Relaxed structures: Fm-3m HfO2(110) on Cmcm MgTi2O5(001)

2 cells of HfO2(110) on 2 of MgTi2O5(001), with [1-10] along [100]; the film is strained by +4.8% and −3.7% in the plane and −1.6% along its normal. The learned potential PET-MAD placed the film on the substrate, for up to three pairs of terminations. DFT then relaxed up to 6 Å on each side of the interface, with the rest of the substrate held and the rest of the film rigid, and the same atoms of each slab alone.

The interface (22 Hf, 8 Mg, 84 O and 16 Ti atoms), relaxed in r2SCAN+rVV10:
130
Lattice="3.7316 0 0 0 9.7051 0 0 0 51.2" pbc="T T F"
O 1.865 4.427 6.673
O 3.731 9.279 6.673
O 1.866 1.772 7.152
O 0 6.624 7.152
Ti 3.73 1.22 7.322
Ti 1.864 6.073 7.322
Ti 1.864 3.481 8.335
Ti 3.73 8.333 8.335
O 0 3.031 8.412
O 1.866 7.883 8.412
O 3.73 0.427 8.96
O 1.865 5.279 8.96
Mg 3.731 1.929 10.318
O 1.866 2.743 10.266
Mg 1.865 6.782 10.318
O 0 7.596 10.266
O 0 0.456 11.642
O 1.866 5.309 11.642
Ti 1.866 3.56 12.108
Ti 0 8.412 12.108
O 0 3.044 12.152
O 1.866 7.897 12.152
Ti 0 1.293 13.441
O 1.866 1.808 13.397
Ti 1.866 6.145 13.441
O 0 6.661 13.397
O 1.866 4.396 13.907
O 0 9.249 13.907
O 0 2.116 15.267
Mg 1.866 2.945 15.267
O 1.866 6.968 15.267
Mg 0 7.798 15.267
O 1.866 4.396 16.627
O 0 9.249 16.627
Ti 0 1.293 17.093
O 1.866 1.808 17.137
Ti 1.866 6.145 17.093
O 0 6.661 17.137
O 0 3.044 18.382
Ti 1.866 3.56 18.426
O 1.866 7.897 18.382
Ti 0 8.412 18.426
O 0 0.456 18.892
O 1.866 5.309 18.892
Mg 0.05 1.905 20.257
O 1.919 2.747 20.255
Mg 1.816 6.758 20.257
O 3.679 7.6 20.255
O 0.125 0.441 21.612
O 1.74 5.294 21.612
O 0.1 3.052 22.123
Ti 1.938 3.561 22.082
O 1.766 7.905 22.123
Ti 3.659 8.413 22.082
O 2.067 1.809 23.313
O 3.53 6.662 23.312
Ti 0.167 1.292 23.391
Ti 1.698 6.145 23.391
O 1.897 4.41 23.903
O 3.701 9.263 23.903
O 0.423 2.094 25.185
O 1.442 6.946 25.184
Mg 2.298 3.019 25.283
Mg 3.298 7.872 25.283
O 2.476 4.352 26.752
O 3.119 9.205 26.752
Hf 0.571 1.11 27.054
Hf 1.293 5.963 27.054
O 2.484 1.926 27.153
O 3.112 6.779 27.153
O 0.702 2.412 28.741
Hf 2.583 3.456 28.672
O 0.83 4.799 28.7
O 1.162 7.264 28.741
Hf 3.013 8.309 28.672
O 1.033 9.651 28.7
Hf 0.855 1.041 30.489
O 2.705 2.118 30.479
O 2.744 4.576 30.451
Hf 1.009 5.893 30.489
O 2.89 6.971 30.478
O 2.85 9.429 30.451
O 0.932 2.279 32.228
Hf 2.798 3.472 32.227
O 0.932 4.665 32.227
O 0.932 7.132 32.228
Hf 2.798 8.325 32.227
O 0.932 9.518 32.227
Hf 0.932 1.046 33.981
O 2.798 2.239 33.98
O 2.798 4.706 33.981
Hf 0.932 5.899 33.981
O 2.798 7.092 33.98
O 2.798 9.558 33.981
O 0.932 2.279 35.734
Hf 2.798 3.472 35.734
O 0.932 4.665 35.734
O 0.932 7.132 35.734
Hf 2.798 8.325 35.734
O 0.932 9.518 35.734
Hf 0.932 1.046 37.487
O 2.798 2.239 37.487
O 2.798 4.706 37.488
Hf 0.932 5.899 37.487
O 2.798 7.092 37.487
O 2.798 9.558 37.488
O 0.932 2.279 39.241
Hf 2.798 3.472 39.24
O 0.932 4.665 39.24
O 0.932 7.132 39.241
Hf 2.798 8.325 39.24
O 0.932 9.518 39.24
Hf 0.93 1.045 40.933
Hf 0.93 5.898 40.933
O 2.798 2.241 40.999
O 2.798 4.704 40.999
O 2.798 7.094 40.999
O 2.798 9.557 40.999
O 0.933 2.282 42.747
O 0.933 4.657 42.746
O 0.933 7.135 42.747
O 0.933 9.51 42.746
Hf 2.799 3.471 42.888
Hf 2.799 8.324 42.888
Hf 0.933 1.045 44.309
Hf 0.933 5.897 44.309
O 2.799 2.214 44.53
O 2.798 4.731 44.53
O 2.799 7.066 44.53
O 2.798 9.584 44.53

The strained slab of Fm-3m HfO2(110) alone (22 Hf and 44 O atoms), relaxed in r2SCAN+rVV10:
66
Lattice="3.7316 0 0 0 9.7051 0 0 0 30.72" pbc="T T F"
O 2.796 2.207 6.573
O 2.797 4.729 6.574
O 2.796 7.06 6.573
O 2.797 9.582 6.574
Hf 0.931 1.041 6.792
Hf 0.931 5.893 6.792
Hf 2.797 3.467 8.196
Hf 2.797 8.32 8.196
O 0.931 2.28 8.35
O 0.931 4.652 8.35
O 0.931 7.132 8.35
O 0.931 9.505 8.35
O 2.796 2.238 10.102
O 2.797 4.701 10.102
O 2.796 7.09 10.102
O 2.797 9.554 10.102
Hf 0.93 1.041 10.156
Hf 0.93 5.894 10.156
O 0.931 2.274 11.854
Hf 2.796 3.467 11.854
O 0.931 4.66 11.854
O 0.931 7.127 11.854
Hf 2.796 8.32 11.854
O 0.931 9.513 11.854
Hf 0.931 1.041 13.607
O 2.796 2.234 13.607
O 2.796 4.7 13.608
Hf 0.931 5.893 13.607
O 2.796 7.087 13.607
O 2.796 9.553 13.608
O 0.931 2.274 15.361
Hf 2.796 3.467 15.361
O 0.931 4.66 15.36
O 0.931 7.127 15.361
Hf 2.796 8.32 15.361
O 0.931 9.513 15.36
Hf 0.931 1.041 17.114
O 2.796 2.234 17.114
O 2.796 4.7 17.114
Hf 0.931 5.893 17.114
O 2.796 7.087 17.114
O 2.796 9.553 17.114
O 0.931 2.274 18.868
Hf 2.796 3.467 18.867
O 0.931 4.66 18.867
O 0.931 7.127 18.868
Hf 2.796 8.32 18.867
O 0.931 9.513 18.867
Hf 0.928 1.04 20.559
O 2.797 2.236 20.625
O 2.797 4.699 20.625
Hf 0.928 5.893 20.559
O 2.797 7.089 20.625
O 2.797 9.552 20.625
O 0.931 2.277 22.374
O 0.932 4.652 22.373
O 0.931 7.13 22.374
O 0.932 9.505 22.373
Hf 2.797 3.466 22.514
Hf 2.797 8.319 22.514
Hf 0.932 1.04 23.936
Hf 0.932 5.892 23.936
O 2.798 2.209 24.156
O 2.797 4.726 24.156
O 2.798 7.061 24.156
O 2.797 9.579 24.156

The interface (22 Hf, 8 Mg, 84 O and 16 Ti atoms), relaxed in r2SCAN+rVV10:
130
Lattice="3.7316 0 0 0 9.7051 0 0 0 51.2" pbc="T T F"
O 1.867 2.626 6.674
O 0.001 7.479 6.674
Mg 3.731 2.023 6.798
Mg 1.865 6.875 6.798
O 3.73 0.435 7.89
O 1.864 5.288 7.89
Ti 1.865 3.538 8.368
Ti 3.731 8.39 8.368
O 3.73 3.073 8.525
O 1.864 7.925 8.525
O 1.865 1.778 9.701
O 3.731 6.631 9.701
Ti 0.002 1.262 9.768
Ti 1.868 6.115 9.768
O 1.866 4.399 10.212
O 0.001 9.252 10.212
O 0 2.116 11.572
Mg 1.866 2.945 11.572
O 1.866 6.968 11.572
Mg 0 7.798 11.572
O 1.866 4.396 12.932
O 0 9.249 12.932
Ti 0 1.293 13.398
O 1.866 1.808 13.442
Ti 1.866 6.145 13.398
O 0 6.661 13.442
O 0 3.044 14.687
Ti 1.866 3.56 14.731
O 1.866 7.897 14.687
Ti 0 8.412 14.731
O 0 0.456 15.197
O 1.866 5.309 15.197
Mg 0 1.907 16.557
O 1.866 2.737 16.557
Mg 1.866 6.76 16.557
O 0 7.589 16.557
O 0 0.456 17.917
O 1.866 5.309 17.917
O 0 3.044 18.427
Ti 1.866 3.56 18.383
O 1.866 7.897 18.427
Ti 0 8.412 18.383
Ti 0 1.293 19.716
O 1.866 1.808 19.672
Ti 1.866 6.145 19.716
O 0 6.661 19.672
O 1.866 4.396 20.181
O 0 9.249 20.181
O 3.686 2.1 21.545
O 1.911 6.953 21.545
Mg 1.821 2.962 21.558
Mg 0.044 7.815 21.558
O 1.719 4.402 22.932
O 0.146 9.253 22.934
Ti 3.693 1.289 23.355
O 1.813 1.807 23.4
Ti 1.903 6.142 23.356
O 0.052 6.661 23.403
O 3.687 2.992 24.561
O 1.909 7.844 24.566
Ti 1.884 3.46 24.706
Ti 3.712 8.313 24.708
O 3.351 0.411 25.145
O 2.243 5.263 25.145
O 1.747 2.815 26.54
O 0.118 7.668 26.546
Hf 2.782 1.084 27.007
Hf 2.807 5.935 27.007
O 0.984 0.348 27.307
O 0.873 5.196 27.304
O 2.503 7.091 28.65
O 3.084 2.239 28.65
Hf 0.958 3.651 28.688
Hf 0.896 8.502 28.685
O 2.814 4.618 28.805
O 2.773 9.469 28.804
O 1.062 2.472 30.445
O 0.792 7.324 30.445
O 0.948 0.071 30.458
Hf 2.802 1.169 30.463
O 0.907 4.923 30.458
Hf 2.784 6.023 30.464
O 2.793 2.401 32.216
Hf 0.927 3.594 32.216
O 2.793 4.787 32.215
O 2.793 7.253 32.216
Hf 0.927 8.446 32.216
O 2.793 9.639 32.215
Hf 2.793 1.167 33.969
O 0.927 2.361 33.969
O 0.927 4.827 33.969
Hf 2.793 6.02 33.969
O 0.927 7.213 33.969
O 0.927 9.68 33.969
O 2.793 2.401 35.723
Hf 0.927 3.594 35.722
O 2.793 4.787 35.722
O 2.793 7.253 35.723
Hf 0.927 8.446 35.722
O 2.793 9.639 35.722
Hf 2.793 1.167 37.476
O 0.927 2.361 37.475
O 0.927 4.827 37.476
Hf 2.793 6.02 37.476
O 0.927 7.213 37.475
O 0.927 9.68 37.476
O 2.793 2.401 39.229
Hf 0.927 3.594 39.229
O 2.793 4.787 39.229
O 2.793 7.253 39.229
Hf 0.927 8.446 39.229
O 2.793 9.639 39.229
Hf 2.791 1.167 40.921
Hf 2.791 6.019 40.921
O 0.928 2.363 40.987
O 0.928 4.826 40.987
O 0.928 7.215 40.987
O 0.928 9.678 40.987
O 2.794 2.404 42.735
O 2.794 4.779 42.735
O 2.794 7.256 42.735
O 2.794 9.631 42.735
Hf 0.928 3.593 42.876
Hf 0.928 8.445 42.876
Hf 2.794 1.166 44.297
Hf 2.794 6.018 44.297
O 0.928 0 44.518
O 0.929 2.335 44.518
O 0.928 4.853 44.518
O 0.929 7.188 44.518
